Relaxed structures from a DFT study of a proton bound to O at the 180° domain wall on (010) in polar orthorhombic (Pca21) HfO2

They can include metastable forms and reference structures, such as a clean host or a free molecule. Learned potentials proposed many of the starting structures, and made any amorphous part.

The defect with the wall at one place (HHf72O144, charge +1), relaxed in r2SCAN+rVV10:
217
Lattice="5.0433 5.2312 0 -5.0433 5.2312 0 -0.0006 0.0002 45.3435" pbc="T T T"
O -3.752 6.292 -0.001
O 1.291 6.292 -0.002
Hf 0.096 2.522 1.221
Hf -2.421 5.316 1.223
Hf 2.622 5.316 1.222
Hf 0.096 7.753 1.221
O 1.819 1.886 2.232
O -0.704 5.96 2.234
O 4.339 5.96 2.234
O 1.819 7.117 2.232
O -0.791 3.38 2.818
O -3.313 4.465 2.818
O 1.73 4.465 2.818
O -0.791 8.611 2.818
Hf -2.514 2.766 3.882
Hf 2.53 2.766 3.882
Hf 0.008 5.078 3.884
Hf 0.008 10.31 3.884
O -1.238 1.414 4.865
O -3.76 6.433 4.865
O 1.283 6.433 4.865
O -1.238 6.645 4.865
O 1.282 3.826 5.238
O -1.24 4.021 5.238
O 3.803 4.021 5.238
O 1.282 9.058 5.238
Hf 0.019 2.454 6.225
Hf -2.502 5.395 6.224
Hf 2.541 5.395 6.224
Hf 0.019 7.685 6.225
O 1.833 1.92 7.214
O -0.689 5.931 7.214
O 4.354 5.931 7.214
O 1.833 7.151 7.214
O -0.688 3.314 7.917
O -3.211 4.538 7.917
O 1.833 4.538 7.917
O -0.688 8.545 7.917
Hf -2.505 2.783 8.9
Hf 2.539 2.782 8.9
Hf 0.018 5.071 8.9
Hf 0.018 10.302 8.9
O -1.247 1.409 9.894
O -3.769 6.446 9.894
O 1.274 6.446 9.894
O -1.247 6.64 9.894
O 1.282 3.82 10.267
O -1.24 4.035 10.267
O 3.803 4.035 10.267
O 1.282 9.051 10.267
Hf 0.001 2.47 11.243
Hf -2.521 5.388 11.241
Hf 2.523 5.388 11.241
Hf 0.001 7.701 11.243
O 1.717 1.852 12.316
O -0.806 6.007 12.316
O 4.238 6.006 12.315
O 1.717 7.083 12.316
O -0.713 3.351 12.898
O -3.235 4.508 12.896
O 1.808 4.508 12.896
O -0.712 8.582 12.899
Hf -2.435 2.716 13.903
Hf 2.608 2.716 13.903
Hf -4.953 5.15 13.902
Hf 0.09 5.15 13.902
O 1.284 3.697 15.136
O -1.239 4.176 15.132
O 3.804 4.176 15.133
O -3.802 6.396 15.146
O 1.242 6.395 15.146
O 1.284 8.928 15.136
O -1.281 1.477 15.153
O -1.281 6.708 15.153
Hf -0.071 2.722 16.328
Hf -2.59 5.155 16.328
Hf 2.454 5.156 16.328
Hf -0.071 7.954 16.33
O -1.798 3.357 17.369
O -4.322 4.528 17.367
O 0.722 4.527 17.369
O -1.799 8.588 17.37
O 0.765 1.887 17.977
O -1.759 5.995 17.978
O 3.285 5.997 17.977
O 0.764 7.119 17.977
Hf -0.013 0.174 18.994
Hf -0.013 5.401 18.995
Hf -2.536 7.714 18.995
Hf 2.509 7.715 18.996
O 1.242 3.84 20.006
O -1.279 4.044 20.008
O 3.764 4.045 20.006
O 1.243 9.078 20.005
O -1.301 1.425 20.385
O -3.825 6.464 20.391
O 1.219 6.467 20.386
O -1.302 6.656 20.386
Hf -0.031 2.799 21.343
Hf -2.551 5.089 21.338
Hf 2.489 5.09 21.335
Hf -0.033 8.038 21.327
O -1.861 3.329 22.347
O 0.657 4.564 22.34
O 3.19 3.335 22.354
O -4.377 4.558 22.355
O 0.65 1.953 23.086
O -1.874 5.943 23.069
O 3.171 5.937 23.063
O 0.645 7.189 23.065
Hf -0.042 0.188 24.025
Hf -0.034 5.442 24.008
Hf -2.549 7.7 24.02
Hf 2.461 7.696 24.008
O 1.232 3.888 24.978
O -1.296 4.03 24.992
O 3.748 4.031 25.037
O 1.229 9.105 25.029
O -1.325 1.415 25.4
O 1.207 6.479 25.428
O -1.308 6.647 25.424
O 1.205 1.27 25.46
Hf -0.07 2.843 26.228
Hf -2.554 5.084 26.376
Hf 2.478 5.083 26.381
Hf -0.04 8.04 26.369
O -1.861 3.316 27.358
O 3.183 3.323 27.394
O 0.632 4.527 27.357
O -4.378 4.6 27.388
O 0.577 2.01 28.111
O -1.884 5.943 28.097
O 3.173 5.913 28.095
O 0.635 7.177 28.093
H 0.259 2.74 28.672
Hf -0.048 0.095 29.119
Hf -0.02 5.413 29.07
Hf -2.438 7.678 29.125
Hf 2.483 7.67 29.062
O 1.22 3.788 29.994
O -1.284 3.997 30.011
O 3.756 3.99 30.065
O 1.225 9.038 30.054
O -1.265 1.387 30.424
O -3.782 6.43 30.387
O 1.256 6.427 30.431
O -1.247 6.608 30.461
Hf -0.022 2.761 31.448
Hf -2.534 5.045 31.423
Hf 2.494 5.057 31.45
Hf 0.005 7.992 31.467
O -1.843 3.285 32.382
O -4.359 4.532 32.391
O 0.677 4.528 32.377
O -1.842 8.517 32.39
O 0.705 1.897 33.1
O -1.818 5.907 33.1
O 3.227 5.914 33.1
O 0.714 7.125 33.116
Hf 0.009 0.147 34.126
Hf 0.003 5.376 34.125
Hf -2.514 7.656 34.119
Hf 2.533 7.663 34.128
O 1.253 3.818 35.049
O -1.268 3.989 35.055
O 3.776 3.99 35.053
O 1.255 9.049 35.055
O -1.245 1.371 35.457
O -3.767 6.438 35.458
O 1.277 6.438 35.46
O -1.244 6.599 35.456
Hf 0.006 2.767 36.454
Hf -2.518 5.043 36.456
Hf 2.526 5.042 36.453
Hf 0.004 7.997 36.454
O -1.823 3.284 37.408
O -4.346 4.525 37.408
O 0.697 4.525 37.407
O -1.825 8.514 37.407
O 0.708 1.901 38.124
O -1.814 5.909 38.124
O 3.229 5.909 38.123
O 0.707 7.133 38.125
Hf 0.006 0.146 39.132
Hf 0.006 5.377 39.132
Hf -2.516 7.667 39.133
Hf 2.527 7.666 39.132
O 1.257 3.811 40.09
O -1.265 4.003 40.09
O 3.778 4.003 40.09
O 1.257 9.042 40.09
O -1.247 1.393 40.468
O -3.769 6.421 40.468
O 1.274 6.421 40.469
O -1.247 6.624 40.469
Hf 0.018 2.753 41.472
Hf -2.504 5.064 41.474
Hf 2.54 5.064 41.474
Hf 0.018 7.984 41.472
O -1.723 3.35 42.502
O -4.245 4.466 42.502
O 0.798 4.466 42.502
O -1.723 8.582 42.502
O 0.744 1.876 43.104
O -1.779 5.94 43.106
O 3.264 5.94 43.106
O 0.744 7.107 43.105
Hf -0.051 0.079 44.139
Hf -0.051 5.31 44.139
Hf -2.576 7.745 44.138
Hf 2.467 7.745 44.138
O -1.229 1.538 45.338
O 1.265 3.759 45.326
O -1.256 4.071 45.335
O 3.788 4.071 45.334
O -1.229 6.769 45.338
O 1.265 8.991 45.326

The defect with the wall at one place (HHf72O144, charge +1), relaxed in r2SCAN+rVV10:
217
Lattice="5.0433 5.2312 0 -5.0433 5.2312 0 -0.0006 0.0002 45.3435" pbc="T T T"
O -1.362 1.533 0.003
O 1.216 3.749 0.025
O -1.306 4.068 0.019
O 3.737 4.068 0.018
O -3.882 6.284 -0.001
O 1.161 6.283 -0.001
O -1.362 6.765 0.003
O 1.216 8.981 0.024
Hf -0.007 2.508 1.192
Hf -2.53 5.304 1.192
Hf 2.512 5.304 1.192
Hf -0.006 7.739 1.193
O 1.718 1.87 2.238
O -0.802 5.935 2.238
O 4.241 5.936 2.237
O 1.719 7.101 2.237
O -0.841 3.339 2.845
O -3.363 4.464 2.844
O 1.68 4.465 2.845
O -0.843 8.572 2.844
Hf -2.587 2.745 3.859
Hf 2.454 2.746 3.859
Hf -0.066 5.059 3.859
Hf -0.065 10.291 3.856
O -1.327 1.386 4.879
O -3.847 6.415 4.877
O 1.195 6.415 4.875
O -1.327 6.62 4.878
O 1.224 3.803 5.258
O -1.299 4.001 5.253
O 3.745 4 5.252
O 1.222 9.034 5.252
Hf -0.054 2.429 6.207
Hf -2.576 5.37 6.199
Hf 2.473 5.368 6.201
Hf -0.057 7.667 6.197
O 1.762 1.892 7.23
O -0.76 5.916 7.23
O 4.285 5.909 7.23
O 1.753 7.119 7.214
O -0.737 3.289 7.929
O -3.264 4.525 7.928
O 1.788 4.52 7.943
O -0.736 8.519 7.937
Hf -2.575 2.757 8.855
Hf 2.495 2.758 8.875
Hf -0.022 5.058 8.873
Hf -0.036 10.277 8.901
O -1.322 1.377 9.865
O -3.83 6.427 9.939
O 1.219 6.423 9.895
O -1.304 6.619 9.903
O 1.255 3.785 10.331
O -1.28 3.99 10.258
O 3.76 3.998 10.312
O 1.25 9.036 10.27
Hf -0.129 2.446 11.199
Hf -2.519 5.325 11.205
Hf 2.497 5.411 11.255
Hf -0.007 7.669 11.262
H 2.217 2.737 11.652
O -0.682 0.711 12.228
O 1.899 2.009 12.214
O -0.696 5.912 12.229
O 1.842 7.177 12.232
O -0.707 3.323 12.93
O -3.231 4.598 12.937
O 1.846 4.526 12.968
O -0.705 8.547 12.966
Hf 0 5.082 13.943
Hf -0.011 10.313 13.947
Hf -2.526 2.808 13.955
Hf 2.549 2.842 14.097
O -1.257 1.414 14.899
O -3.769 6.5 14.864
O 1.272 6.479 14.896
O -1.24 6.645 14.923
O 1.248 3.889 15.348
O -1.269 4.029 15.289
O 3.776 4.028 15.334
O 1.251 9.106 15.297
Hf -0.013 2.466 16.302
Hf -2.52 5.419 16.298
Hf 2.515 5.443 16.315
Hf 0.02 7.693 16.316
O -0.681 0.707 17.249
O 1.839 1.958 17.232
O -0.683 5.931 17.256
O 1.843 7.193 17.254
O -0.706 3.331 17.974
O -3.225 4.561 17.973
O 1.828 4.568 17.989
O -0.698 8.556 17.982
Hf -2.535 2.812 18.998
Hf 2.506 2.804 18.981
Hf -0.014 5.083 18.99
Hf -0.017 10.314 18.987
O -1.267 1.411 19.919
O -3.788 6.478 19.914
O 1.254 6.48 19.919
O -1.268 6.642 19.921
O 1.236 3.861 20.327
O -1.286 4.024 20.327
O 3.757 4.023 20.326
O 1.236 9.098 20.329
Hf -0.017 2.464 21.316
Hf -2.541 5.423 21.317
Hf 2.503 5.419 21.316
Hf -0.019 7.696 21.316
O 1.809 1.946 22.274
O -0.711 5.938 22.274
O 4.333 5.936 22.273
O 1.81 7.178 22.273
O -0.721 3.326 22.991
O -3.242 4.556 22.992
O 1.801 4.555 22.991
O -0.722 8.558 22.992
Hf -2.546 2.796 23.994
Hf 2.498 2.797 23.996
Hf -0.024 5.083 23.994
Hf -0.024 10.315 23.994
O -1.279 1.419 24.956
O -3.8 6.46 24.957
O 1.243 6.459 24.956
O -1.279 6.65 24.956
O 1.228 3.837 25.335
O -1.293 4.041 25.335
O 3.75 4.041 25.335
O 1.228 9.068 25.335
Hf -0.041 2.478 26.334
Hf -2.563 5.397 26.336
Hf 2.48 5.397 26.336
Hf -0.041 7.709 26.334
O 1.696 1.877 27.369
O -0.825 5.997 27.369
O 4.218 5.997 27.369
O 1.696 7.108 27.369
O -0.769 3.353 27.97
O -3.289 4.521 27.971
O 1.754 4.521 27.971
O -0.769 8.584 27.97
Hf -2.495 2.716 29
Hf 2.549 2.716 29
Hf 0.024 5.151 29
Hf 0.024 10.382 29
O -1.299 1.47 30.195
O 1.203 3.692 30.204
O -1.317 4.169 30.208
O 3.726 4.169 30.208
O -3.821 6.392 30.201
O 1.222 6.391 30.201
O -1.299 6.701 30.195
O 1.203 8.924 30.203
Hf -0.128 2.71 31.425
Hf -2.653 5.145 31.426
Hf 2.39 5.145 31.426
Hf -0.128 7.941 31.425
O -1.853 3.343 32.441
O 3.19 3.343 32.441
O 0.67 4.505 32.442
O 0.67 9.736 32.442
O 0.746 1.854 33.031
O -1.775 5.994 33.032
O 3.268 5.994 33.032
O 0.746 7.085 33.031
Hf -0.051 0.151 34.09
Hf -0.051 5.382 34.09
Hf -2.572 7.695 34.088
Hf 2.471 7.695 34.088
O 1.195 3.816 35.075
O -1.326 4.028 35.076
O 3.717 4.028 35.076
O 1.195 9.048 35.075
O -1.329 1.404 35.449
O -3.85 6.44 35.449
O 1.193 6.44 35.449
O -1.329 6.635 35.449
Hf -0.066 2.776 36.431
Hf -2.588 5.066 36.43
Hf 2.455 5.066 36.43
Hf -0.066 8.007 36.431
O -1.881 3.31 37.425
O 3.162 3.311 37.425
O 0.641 4.529 37.425
O 0.641 9.761 37.426
O 0.633 1.915 38.128
O -1.888 5.923 38.128
O 3.156 5.923 38.128
O 0.633 7.146 38.128
Hf -0.074 0.158 39.106
Hf -0.074 5.389 39.106
Hf -2.596 7.679 39.105
Hf 2.448 7.679 39.105
O 1.19 3.82 40.106
O -1.331 4.015 40.105
O 3.712 4.015 40.106
O 1.19 9.051 40.106
O -1.343 1.41 40.477
O -3.864 6.424 40.477
O 1.179 6.424 40.477
O -1.343 6.641 40.477
Hf -0.062 2.76 41.449
Hf -2.584 5.072 41.447
Hf 2.459 5.072 41.447
Hf -0.062 7.991 41.449
O -1.772 3.383 42.533
O 0.75 4.449 42.532
O -1.772 8.614 42.532
O 0.75 9.68 42.532
O 0.646 1.875 43.106
O -1.875 5.957 43.105
O 3.168 5.957 43.104
O 0.645 7.106 43.106
Hf 2.362 2.515 44.108
Hf -0.163 5.309 44.106
Hf 4.88 5.309 44.106
Hf 2.362 7.746 44.108

The defect with the wall at one place (HHf72O144, charge +1), relaxed in r2SCAN+rVV10:
217
Lattice="5.0433 5.2312 0 -5.0433 5.2312 0 -0.0006 0.0002 45.3435" pbc="T T T"
O -1.255 4.076 -0.003
O 3.788 4.076 -0.003
Hf 0.078 2.528 1.205
Hf -2.44 5.322 1.207
Hf 2.603 5.322 1.207
Hf 0.078 7.759 1.205
O 1.803 1.895 2.227
O -0.72 5.963 2.229
O 4.323 5.963 2.229
O 1.803 7.126 2.227
O -0.791 3.378 2.822
O -3.314 4.479 2.822
O 1.73 4.479 2.822
O -0.791 8.61 2.822
Hf -2.524 2.773 3.869
Hf 2.519 2.773 3.869
Hf -0.002 5.085 3.871
Hf -0.002 10.316 3.871
O -1.254 1.419 4.864
O -3.776 6.442 4.864
O 1.267 6.442 4.864
O -1.254 6.65 4.864
O 1.276 3.832 5.238
O -1.246 4.028 5.238
O 3.797 4.028 5.238
O 1.276 9.063 5.238
Hf 0.008 2.462 6.212
Hf -2.514 5.401 6.211
Hf 2.53 5.401 6.211
Hf 0.008 7.693 6.212
O 1.819 1.924 7.214
O -0.704 5.941 7.214
O 4.34 5.94 7.214
O 1.819 7.155 7.214
O -0.694 3.319 7.916
O -3.217 4.547 7.916
O 1.827 4.547 7.916
O -0.694 8.55 7.916
Hf -2.512 2.79 8.886
Hf 2.532 2.79 8.886
Hf 0.011 5.078 8.887
Hf 0.011 10.309 8.887
O -1.26 1.416 9.894
O -3.782 6.453 9.895
O 1.261 6.453 9.894
O -1.26 6.648 9.896
O 1.279 3.824 10.265
O -1.243 4.046 10.264
O 3.8 4.046 10.265
O 1.279 9.055 10.265
Hf -0.009 2.477 11.229
Hf -2.529 5.394 11.229
Hf 2.514 5.395 11.228
Hf -0.008 7.709 11.231
O 1.69 1.846 12.326
O -0.83 6.026 12.325
O 4.214 6.025 12.323
O 1.695 7.08 12.323
O -0.719 3.364 12.89
O -3.241 4.511 12.892
O 1.803 4.51 12.89
O -0.718 8.596 12.893
Hf -2.435 2.722 13.889
Hf 2.608 2.722 13.885
Hf -4.952 5.161 13.887
Hf 0.089 5.154 13.886
O 1.29 3.696 15.132
O -1.232 4.183 15.13
O 3.811 4.186 15.13
O 1.289 8.934 15.133
O -1.303 1.489 15.159
O -3.827 6.396 15.165
O 1.218 6.401 15.151
O -1.306 6.72 15.162
Hf -0.073 2.727 16.324
Hf -2.592 5.158 16.319
Hf 2.448 5.162 16.313
Hf -0.079 7.965 16.308
O -1.81 3.358 17.363
O 3.24 3.365 17.373
O -4.325 4.533 17.375
O 0.705 4.542 17.352
O 0.742 1.903 18.002
O -1.781 5.999 17.983
O 3.266 5.995 17.974
O 0.738 7.134 17.977
Hf -0.027 0.173 18.995
Hf -0.017 5.425 18.977
Hf -2.534 7.72 18.991
Hf 2.476 7.718 18.976
O 1.236 3.87 19.969
O -1.29 4.053 19.986
O 3.753 4.053 20.03
O 1.234 9.087 20.021
O 1.203 1.258 20.427
O -1.326 1.432 20.361
O 1.207 6.468 20.392
O -1.308 6.662 20.389
Hf -0.07 2.838 21.212
Hf -2.552 5.09 21.359
Hf 2.478 5.091 21.364
Hf -0.039 8.036 21.352
O -1.851 3.321 22.346
O 0.641 4.528 22.344
O 3.192 3.328 22.382
O -4.368 4.598 22.375
O 0.589 2.01 23.091
O -1.873 5.949 23.075
O 3.187 5.921 23.072
O 0.648 7.175 23.07
H 0.269 2.741 23.649
Hf 2.489 7.674 24.044
Hf -0.043 0.096 24.101
Hf -0.015 5.414 24.051
Hf -2.432 7.681 24.107
O 1.225 3.789 24.978
O -1.28 4.001 24.997
O 3.761 3.993 25.049
O 1.23 9.038 25.038
O -1.261 1.389 25.406
O -3.778 6.431 25.369
O 1.259 6.428 25.412
O -1.242 6.61 25.443
Hf -0.019 2.763 26.43
Hf -2.53 5.046 26.405
Hf 2.498 5.058 26.432
Hf 0.008 7.994 26.449
O -1.84 3.286 27.366
O -4.355 4.534 27.374
O 0.68 4.529 27.36
O -1.839 8.518 27.373
O 0.707 1.899 28.083
O -1.815 5.908 28.083
O 3.23 5.914 28.083
O 0.716 7.127 28.099
Hf 0.012 0.149 29.108
Hf 0.006 5.378 29.107
Hf -2.511 7.657 29.101
Hf 2.536 7.664 29.11
O 1.256 3.821 30.03
O -1.265 3.989 30.036
O 3.779 3.99 30.034
O 1.258 9.052 30.036
O -1.243 1.37 30.441
O -3.766 6.441 30.442
O 1.279 6.441 30.444
O -1.242 6.598 30.44
Hf 0.007 2.77 31.434
Hf -2.517 5.042 31.436
Hf 2.527 5.041 31.433
Hf 0.005 8 31.434
O -1.83 3.28 32.384
O -4.353 4.532 32.384
O 0.69 4.532 32.383
O -1.832 8.51 32.383
O 0.704 1.907 33.111
O -1.818 5.906 33.111
O 3.225 5.906 33.11
O 0.703 7.139 33.111
Hf 0.012 0.153 34.114
Hf 0.012 5.385 34.114
Hf -2.509 7.662 34.115
Hf 2.533 7.662 34.114
O 1.264 3.826 35.053
O -1.258 3.991 35.053
O 3.785 3.991 35.053
O 1.263 9.057 35.053
O -1.244 1.373 35.46
O -3.766 6.444 35.46
O 1.277 6.444 35.46
O -1.244 6.604 35.46
Hf 0.009 2.772 36.441
Hf -2.512 5.047 36.442
Hf 2.531 5.047 36.442
Hf 0.009 8.003 36.441
O -1.82 3.29 37.407
O -4.343 4.53 37.407
O 0.701 4.53 37.407
O -1.82 8.522 37.407
O 0.702 1.91 38.125
O -1.82 5.912 38.125
O 3.223 5.912 38.125
O 0.702 7.141 38.125
Hf 0.002 0.152 39.119
Hf 0.002 5.383 39.119
Hf -2.52 7.671 39.12
Hf 2.523 7.671 39.12
O 1.257 3.817 40.09
O -1.265 4.008 40.09
O 3.778 4.008 40.09
O 1.257 9.049 40.09
O -1.256 1.399 40.468
O -3.778 6.426 40.468
O 1.265 6.426 40.468
O -1.256 6.63 40.468
Hf 0.013 2.759 41.459
Hf -2.508 5.069 41.461
Hf 2.535 5.069 41.461
Hf 0.013 7.99 41.459
O -1.721 3.362 42.506
O -4.243 4.466 42.506
O 0.8 4.466 42.506
O -1.721 8.594 42.505
O 0.729 1.881 43.101
O -1.794 5.947 43.103
O 3.249 5.947 43.103
O 0.729 7.112 43.102
Hf -0.068 0.084 44.125
Hf -0.068 5.316 44.125
Hf -2.593 7.752 44.123
Hf 2.45 7.752 44.123
O -1.255 1.544 45.335
O 1.265 3.767 45.332
O -3.778 6.3 45.339
O 1.265 6.3 45.339
O -1.255 6.775 45.335
O 1.265 8.998 45.332

The defect with the wall at one place (HHf72O144, charge +1), relaxed in r2SCAN+rVV10:
217
Lattice="5.0433 5.2312 0 -5.0433 5.2312 0 -0.0006 0.0002 45.3435" pbc="T T T"
O -1.257 4.082 0.005
O 3.786 4.081 0.005
O -3.785 6.305 -0.002
O 1.258 6.305 -0.002
Hf 0.069 2.539 1.202
Hf -2.442 5.333 1.206
Hf 2.601 5.333 1.206
Hf 0.069 7.77 1.202
O 1.8 1.913 2.224
O -0.725 5.978 2.229
O 4.318 5.978 2.229
O 1.8 7.144 2.224
O -0.794 3.392 2.824
O -3.318 4.498 2.824
O 1.726 4.498 2.824
O -0.794 8.624 2.824
Hf -2.531 2.79 3.866
Hf 2.512 2.79 3.866
Hf -0.009 5.1 3.871
Hf -0.009 10.331 3.871
O -1.262 1.434 4.861
O -3.784 6.462 4.861
O 1.259 6.462 4.861
O -1.262 6.666 4.861
O 1.268 3.853 5.239
O -1.254 4.044 5.239
O 3.789 4.044 5.239
O 1.268 9.084 5.239
Hf 0 2.479 6.209
Hf -2.521 5.422 6.207
Hf 2.522 5.422 6.207
Hf 0 7.711 6.209
O 1.822 1.951 7.204
O -0.701 5.954 7.205
O 4.342 5.954 7.204
O 1.821 7.182 7.204
O -0.698 3.335 7.921
O -3.222 4.574 7.921
O 1.822 4.574 7.921
O -0.698 8.566 7.922
Hf -2.53 2.818 8.885
Hf 2.514 2.818 8.885
Hf -0.007 5.094 8.886
Hf -0.007 10.325 8.887
O -1.276 1.424 9.87
O -3.798 6.492 9.87
O 1.245 6.492 9.871
O -1.276 6.655 9.871
O 1.26 3.873 10.275
O -1.262 4.044 10.274
O 3.781 4.043 10.275
O 1.26 9.105 10.275
Hf -0.014 2.485 11.214
Hf -2.534 5.436 11.213
Hf 2.51 5.436 11.214
Hf -0.012 7.716 11.216
O 1.804 1.954 12.227
O -0.718 5.97 12.228
O 4.329 5.968 12.225
O 1.808 7.187 12.226
O -0.694 3.344 12.937
O -3.218 4.585 12.939
O 1.828 4.585 12.939
O -0.692 8.573 12.941
Hf -2.52 2.828 13.891
Hf 2.522 2.822 13.89
Hf 0.002 5.106 13.893
Hf 0.005 10.341 13.892
O -1.274 1.45 14.903
O -3.793 6.484 14.917
O 1.244 6.491 14.911
O -1.277 6.678 14.915
O 1.274 3.854 15.281
O -1.252 4.086 15.278
O 3.795 4.077 15.28
O 1.275 9.088 15.29
Hf -0.02 2.507 16.236
Hf -2.543 5.428 16.247
Hf 2.511 5.427 16.229
Hf -0.024 7.743 16.226
O 4.208 6.06 17.329
O 1.655 7.099 17.343
O 1.664 1.883 17.362
O -0.864 6.093 17.365
O -0.747 3.424 17.877
O 1.809 4.549 17.9
O -3.255 4.567 17.927
O -0.709 8.653 17.909
Hf -2.461 2.773 18.858
Hf -4.989 5.196 18.929
Hf 0.102 5.189 18.888
Hf -2.39 7.981 18.876
O -1.318 1.496 20.058
O 1.283 3.685 20.107
O -1.218 4.186 20.137
O 3.8 4.196 20.185
O 1.194 6.379 20.224
O -1.327 6.727 20.176
O 1.276 8.93 20.154
O -3.875 6.377 20.296
Hf -0.118 2.706 21.202
Hf -0.078 7.946 21.348
Hf -2.58 5.12 21.362
Hf 2.4 5.114 21.389
O -1.818 3.288 22.359
O 0.672 4.47 22.386
O -4.312 4.553 22.42
O -1.817 8.544 22.418
O 3.284 5.941 22.997
O -1.798 5.966 23.023
O 0.737 7.091 23.002
O 0.654 1.961 23.063
H 0.324 2.721 23.577
Hf -0.004 5.373 24.05
Hf 2.506 7.664 24.031
Hf -0.027 0.063 24.095
Hf -2.42 7.671 24.112
O 1.228 3.749 24.994
O -1.281 3.993 25.004
O 1.233 8.992 25.048
O 3.761 3.984 25.058
O -1.258 1.375 25.39
O -3.768 6.391 25.362
O 1.268 6.391 25.394
O -1.233 6.595 25.433
Hf -0.018 2.733 26.427
Hf -2.527 5.024 26.41
Hf 2.5 5.039 26.436
Hf 0.013 7.967 26.452
O -1.829 3.265 27.371
O -4.345 4.507 27.38
O 0.688 4.503 27.365
O -1.827 8.499 27.379
O 0.722 1.874 28.079
O -1.801 5.891 28.081
O 3.245 5.897 28.081
O 0.735 7.098 28.093
Hf 0.019 0.128 29.107
Hf 0.014 5.356 29.106
Hf -2.504 7.638 29.1
Hf 2.544 7.644 29.111
O 1.263 3.801 30.033
O -1.258 3.971 30.039
O 3.786 3.972 30.037
O 1.265 9.031 30.038
O -1.237 1.351 30.442
O -3.76 6.422 30.442
O 1.284 6.421 30.445
O -1.237 6.58 30.44
Hf 0.013 2.752 31.435
Hf -2.511 5.025 31.437
Hf 2.533 5.024 31.434
Hf 0.01 7.982 31.433
O -1.825 3.264 32.386
O -4.348 4.515 32.386
O 0.696 4.515 32.385
O -1.826 8.494 32.385
O 0.71 1.891 33.112
O -1.814 5.891 33.112
O 3.229 5.89 33.112
O 0.708 7.123 33.113
Hf 0.016 0.139 34.114
Hf 0.017 5.37 34.114
Hf -2.506 7.647 34.115
Hf 2.537 7.647 34.115
O 1.268 3.812 35.054
O -1.255 3.978 35.054
O 3.788 3.977 35.054
O 1.268 9.044 35.054
O -1.241 1.36 35.461
O -3.763 6.431 35.462
O 1.28 6.431 35.462
O -1.241 6.591 35.462
Hf 0.012 2.76 36.44
Hf -2.509 5.035 36.442
Hf 2.534 5.035 36.442
Hf 0.012 7.991 36.441
O -1.818 3.28 37.408
O -4.341 4.519 37.408
O 0.703 4.519 37.408
O -1.818 8.511 37.408
O 0.703 1.9 38.126
O -1.82 5.901 38.126
O 3.223 5.901 38.126
O 0.703 7.132 38.126
Hf 0.003 0.143 39.118
Hf 0.003 5.374 39.118
Hf -2.52 7.662 39.12
Hf 2.524 7.662 39.12
O 1.258 3.81 40.09
O -1.265 4 40.091
O 3.779 4 40.091
O 1.258 9.041 40.09
O -1.257 1.392 40.469
O -3.779 6.419 40.469
O 1.264 6.419 40.469
O -1.257 6.623 40.469
Hf 0.012 2.753 41.456
Hf -2.509 5.063 41.461
Hf 2.534 5.063 41.461
Hf 0.012 7.985 41.456
O -1.721 3.357 42.506
O -4.245 4.46 42.507
O 0.798 4.46 42.507
O -1.721 8.588 42.506
O 0.726 1.875 43.1
O -1.8 5.941 43.105
O 3.244 5.941 43.105
O 0.726 7.106 43.1
Hf -0.069 0.084 44.124
Hf -0.069 5.315 44.124
Hf -2.601 7.752 44.12
Hf 2.443 7.752 44.12
O -1.259 1.549 45.331
O 1.261 3.772 45.326
O -1.26 6.78 45.331
O 1.261 9.003 45.325
